Relaxed structures: Pn-3m Cu2O(110) on P63/mmc CaIn2P2(10-10)

3 cells of Cu2O(110) on 1 of CaIn2P2(10-10), with [001] along [1-210]; the film is strained by −3.1% and −4.8% in the plane and +6.5% along its normal. The learned potential PET-MAD placed the film on the substrate, for up to three pairs of terminations. DFT then relaxed up to 6 Å on each side of the interface, with the rest of the substrate held and the rest of the film rigid, and the same atoms of each slab alone.

The interface (14 Ca, 96 Cu, 28 In, 48 O and 28 P atoms), relaxed in r2SCAN+rVV10:
214
Lattice="4.0356 0 0 0 17.422 0 0 0 64" pbc="T T F"
In 4.032 11.68 6.807
In 0 14.463 6.793
P 2.015 10.34 7.495
P 2.017 15.808 7.484
Ca 4.033 0.169 8.828
Ca 4.033 8.543 8.828
P 2.014 1.776 9.855
P 2.016 6.936 9.851
In 2.015 11.673 9.877
In 2.017 14.475 9.87
In 4.032 2.977 10.945
In 4.035 5.742 10.942
P 4.033 10.515 11.022
P 4.034 15.623 11.021
Ca 2.016 0.076 12.188
Ca 2.015 8.633 12.185
P 0 1.789 13.363
P 0 6.922 13.363
In 0 11.677 13.363
In 0 14.456 13.363
In 2.018 2.966 14.528
In 2.018 5.745 14.528
P 2.018 10.5 14.528
P 2.018 15.633 14.528
Ca 0 0 15.693
Ca 0 8.711 15.693
P 2.018 1.789 16.858
P 2.018 6.922 16.858
In 2.018 11.677 16.858
In 2.018 14.456 16.858
In 0 2.966 18.023
In 0 5.745 18.023
P 0 10.5 18.023
P 0 15.633 18.023
Ca 2.018 0 19.188
Ca 2.018 8.711 19.188
P 0 1.789 20.353
P 0 6.922 20.353
In 0 11.677 20.353
In 0 14.456 20.353
In 2.018 2.966 21.518
In 2.018 5.745 21.518
P 2.018 10.5 21.518
P 2.018 15.633 21.518
Ca 0 0 22.683
Ca 0 8.711 22.683
P 2.018 1.789 23.848
P 2.018 6.922 23.848
In 2.018 11.677 23.848
In 2.018 14.456 23.848
In 0 2.966 25.013
In 0 5.745 25.013
P 0 10.5 25.013
P 0 15.633 25.013
Ca 2.033 8.825 26.191
Ca 2.033 17.306 26.194
P 0.02 1.76 27.389
P 0.021 6.949 27.39
In 0.055 11.689 27.387
In 0.055 14.441 27.388
In 2.038 2.952 28.435
In 2.039 5.756 28.435
P 2.08 10.556 28.536
P 2.08 15.572 28.539
Ca 0.084 9.021 29.605
Ca 0.084 17.107 29.606
P 2.197 1.523 30.789
P 2.197 7.182 30.79
In 0.132 2.981 31.519
In 0.133 5.72 31.514
Cu 1.816 1.397 32.923
Cu 1.823 7.284 32.927
Cu 2.165 13.052 33.005
O 2.522 10.138 33.892
O 2.522 15.948 33.892
O 2.641 4.334 33.986
Cu 3.671 11.529 34.079
O 0.67 13.043 34.127
Cu 3.675 14.561 34.081
Cu 3.612 8.74 34.219
Cu 3.608 17.35 34.214
Cu 3.684 2.87 34.259
Cu 3.684 5.798 34.258
O 0.684 1.37 34.429
O 0.687 7.296 34.431
Cu 1.871 4.332 35.637
Cu 1.811 10.199 35.579
Cu 1.81 15.889 35.579
Cu 1.669 13.043 35.705
Cu 1.809 1.376 35.874
Cu 1.811 7.288 35.876
O 2.752 13.043 37.218
O 2.925 1.391 37.327
Cu 3.996 2.867 37.338
O 1.051 4.331 37.281
Cu 3.998 5.796 37.338
O 2.927 7.274 37.329
O 1.058 10.218 37.272
Cu 3.912 11.623 37.263
Cu 3.912 14.464 37.262
O 1.057 15.869 37.272
Cu 4.005 8.754 37.352
Cu 4.003 17.333 37.351
Cu 1.955 1.428 38.876
Cu 1.953 4.332 38.876
Cu 1.955 7.235 38.876
Cu 1.953 10.139 38.876
Cu 1.955 13.043 38.876
Cu 1.953 15.947 38.876
O 1.044 1.429 40.472
Cu 3.975 2.884 40.47
O 2.865 4.332 40.472
Cu 3.975 5.782 40.472
O 1.044 7.236 40.472
Cu 3.975 8.691 40.47
O 2.865 10.14 40.472
Cu 3.975 11.589 40.472
O 1.044 13.044 40.472
Cu 3.975 14.498 40.47
O 2.865 15.947 40.472
Cu 3.975 17.396 40.472
Cu 1.953 1.429 42.069
Cu 1.955 4.332 42.069
Cu 1.953 7.236 42.069
Cu 1.955 10.139 42.069
Cu 1.953 13.043 42.069
Cu 1.955 15.946 42.069
O 2.865 1.429 43.665
Cu 3.975 2.878 43.666
O 1.044 4.333 43.665
Cu 3.975 5.787 43.663
O 2.865 7.236 43.665
Cu 3.975 8.685 43.666
O 1.044 10.14 43.665
Cu 3.975 11.595 43.663
O 2.865 13.043 43.665
Cu 3.975 14.493 43.666
O 1.044 15.947 43.665
Cu 3.975 17.402 43.663
Cu 1.955 1.428 45.262
Cu 1.953 4.332 45.263
Cu 1.955 7.235 45.262
Cu 1.953 10.139 45.263
Cu 1.955 13.043 45.262
Cu 1.953 15.947 45.263
O 1.044 1.429 46.858
Cu 3.975 2.884 46.856
O 2.865 4.332 46.858
Cu 3.975 5.782 46.858
O 1.044 7.236 46.858
Cu 3.975 8.691 46.856
O 2.865 10.14 46.858
Cu 3.975 11.589 46.858
O 1.044 13.044 46.858
Cu 3.975 14.498 46.856
O 2.865 15.947 46.858
Cu 3.975 17.396 46.858
Cu 1.953 1.429 48.456
Cu 1.955 4.332 48.455
Cu 1.953 7.236 48.456
Cu 1.955 10.139 48.455
Cu 1.953 13.043 48.456
Cu 1.955 15.946 48.455
Cu 3.975 5.787 50.049
Cu 3.975 11.595 50.049
Cu 3.975 17.402 50.049
O 2.865 1.429 50.051
Cu 3.975 2.878 50.051
O 1.044 4.333 50.051
O 2.865 7.236 50.051
Cu 3.975 8.685 50.051
O 1.044 10.14 50.051
O 2.865 13.043 50.051
Cu 3.975 14.493 50.051
O 1.044 15.947 50.051
Cu 1.955 1.428 51.648
Cu 1.953 4.332 51.648
Cu 1.955 7.235 51.648
Cu 1.953 10.139 51.648
Cu 1.955 13.043 51.648
Cu 1.953 15.947 51.648
O 1.038 1.435 53.226
Cu 3.97 2.898 53.244
O 2.837 4.339 53.247
O 1.038 7.243 53.226
Cu 3.97 8.706 53.244
O 2.837 10.146 53.247
O 1.038 13.05 53.226
Cu 3.97 14.513 53.244
O 2.837 15.954 53.247
Cu 3.97 5.78 53.253
Cu 3.97 11.587 53.253
Cu 3.97 17.394 53.253
Cu 2.021 1.431 54.792
Cu 1.819 4.33 54.788
Cu 2.021 7.239 54.792
Cu 1.819 10.137 54.788
Cu 2.021 13.046 54.792
Cu 1.819 15.945 54.788
Cu 0.156 0.111 56.191
Cu 0.157 2.748 56.202
Cu 0.156 5.918 56.191
Cu 0.157 8.555 56.202
Cu 0.156 11.726 56.191
Cu 0.157 14.362 56.202
O 2.972 1.43 56.34
O 2.972 7.237 56.34
O 2.972 13.044 56.34
O 1.061 4.333 56.519
O 1.061 10.141 56.519
O 1.061 15.948 56.519
Cu 2.804 4.336 57.195
Cu 2.804 10.143 57.195
Cu 2.804 15.951 57.195

The strained slab of Pn-3m Cu2O(110) alone (96 Cu and 48 O atoms), relaxed in r2SCAN+rVV10:
144
Lattice="4.0356 0 0 0 17.422 0 0 0 38.4" pbc="T T F"
Cu 2.84 1.426 7.31
Cu 2.839 7.233 7.31
Cu 2.84 13.04 7.31
O 1.061 1.426 7.86
O 1.061 7.233 7.86
O 1.061 13.04 7.86
O 3 4.329 8.145
O 3 10.137 8.145
O 3 15.944 8.145
Cu 0.199 3.018 8.273
Cu 0.199 5.64 8.273
Cu 0.199 8.826 8.273
Cu 0.199 11.447 8.273
Cu 0.199 14.633 8.273
Cu 0.199 17.254 8.273
Cu 1.811 1.425 9.631
Cu 1.811 7.233 9.631
Cu 1.811 13.04 9.631
Cu 2.055 4.33 9.697
Cu 2.055 10.137 9.697
Cu 2.055 15.944 9.697
O 2.824 1.426 11.19
Cu 3.963 2.866 11.211
O 1.037 4.33 11.241
Cu 3.962 5.793 11.211
O 2.824 7.233 11.19
Cu 3.963 8.673 11.211
O 1.037 10.137 11.241
Cu 3.962 11.6 11.211
O 2.824 13.041 11.19
Cu 3.963 14.481 11.211
O 1.037 15.944 11.241
Cu 3.962 17.407 11.211
Cu 1.968 1.423 12.813
Cu 1.966 4.327 12.813
Cu 1.968 7.231 12.813
Cu 1.966 10.135 12.813
Cu 1.968 13.038 12.813
Cu 1.966 15.942 12.813
O 1.057 1.424 14.409
Cu 3.988 2.879 14.407
O 2.878 4.327 14.409
Cu 3.988 5.777 14.409
O 1.057 7.231 14.409
Cu 3.988 8.686 14.407
O 2.878 10.135 14.409
Cu 3.988 11.584 14.409
O 1.057 13.039 14.409
Cu 3.988 14.493 14.407
O 2.878 15.942 14.409
Cu 3.988 17.392 14.409
Cu 1.966 1.424 16.006
Cu 1.968 4.327 16.006
Cu 1.966 7.231 16.006
Cu 1.968 10.134 16.006
Cu 1.966 13.038 16.006
Cu 1.968 15.941 16.006
O 2.878 1.424 17.602
Cu 3.988 2.873 17.602
O 1.057 4.328 17.602
Cu 3.988 5.782 17.6
O 2.878 7.231 17.602
Cu 3.988 8.681 17.602
O 1.057 10.135 17.602
Cu 3.988 11.59 17.6
O 2.878 13.038 17.602
Cu 3.988 14.488 17.602
O 1.057 15.943 17.602
Cu 3.988 17.397 17.6
Cu 1.968 1.423 19.199
Cu 1.966 4.327 19.199
Cu 1.968 7.231 19.199
Cu 1.966 10.135 19.199
Cu 1.968 13.038 19.199
Cu 1.966 15.942 19.199
O 1.057 1.424 20.795
Cu 3.988 2.879 20.793
O 2.878 4.327 20.795
Cu 3.988 5.777 20.795
O 1.057 7.231 20.795
Cu 3.988 8.686 20.793
O 2.878 10.135 20.795
Cu 3.988 11.584 20.795
O 1.057 13.039 20.795
Cu 3.988 14.493 20.793
O 2.878 15.942 20.795
Cu 3.988 17.392 20.795
Cu 1.966 1.424 22.392
Cu 1.968 4.327 22.392
Cu 1.966 7.231 22.392
Cu 1.968 10.134 22.392
Cu 1.966 13.038 22.392
Cu 1.968 15.941 22.392
O 2.878 1.424 23.988
Cu 3.988 2.873 23.988
O 1.057 4.328 23.988
Cu 3.988 5.782 23.986
O 2.878 7.231 23.988
Cu 3.988 8.681 23.988
O 1.057 10.135 23.988
Cu 3.988 11.59 23.986
O 2.878 13.038 23.988
Cu 3.988 14.488 23.988
O 1.057 15.943 23.988
Cu 3.988 17.397 23.986
Cu 1.968 1.423 25.585
Cu 1.966 4.327 25.585
Cu 1.968 7.231 25.585
Cu 1.966 10.135 25.585
Cu 1.968 13.038 25.585
Cu 1.966 15.942 25.585
O 1.051 1.431 27.163
Cu 3.983 2.893 27.181
O 2.85 4.334 27.184
Cu 3.983 5.775 27.19
O 1.051 7.238 27.163
Cu 3.983 8.701 27.181
O 2.85 10.142 27.184
Cu 3.983 11.582 27.19
O 1.051 13.045 27.163
Cu 3.983 14.508 27.181
O 2.85 15.949 27.184
Cu 3.983 17.39 27.19
Cu 2.034 1.427 28.729
Cu 1.833 4.325 28.725
Cu 2.034 7.234 28.729
Cu 1.833 10.133 28.725
Cu 2.034 13.041 28.729
Cu 1.833 15.94 28.725
Cu 0.17 0.106 30.128
Cu 0.17 2.743 30.139
Cu 0.17 5.913 30.128
Cu 0.17 8.55 30.139
Cu 0.17 11.721 30.128
Cu 0.17 14.357 30.139
O 2.985 1.425 30.276
O 2.985 7.232 30.276
O 2.985 13.04 30.276
O 1.075 4.329 30.455
O 1.075 10.136 30.455
O 1.075 15.943 30.455
Cu 2.817 4.331 31.131
Cu 2.817 10.139 31.131
Cu 2.817 15.946 31.131
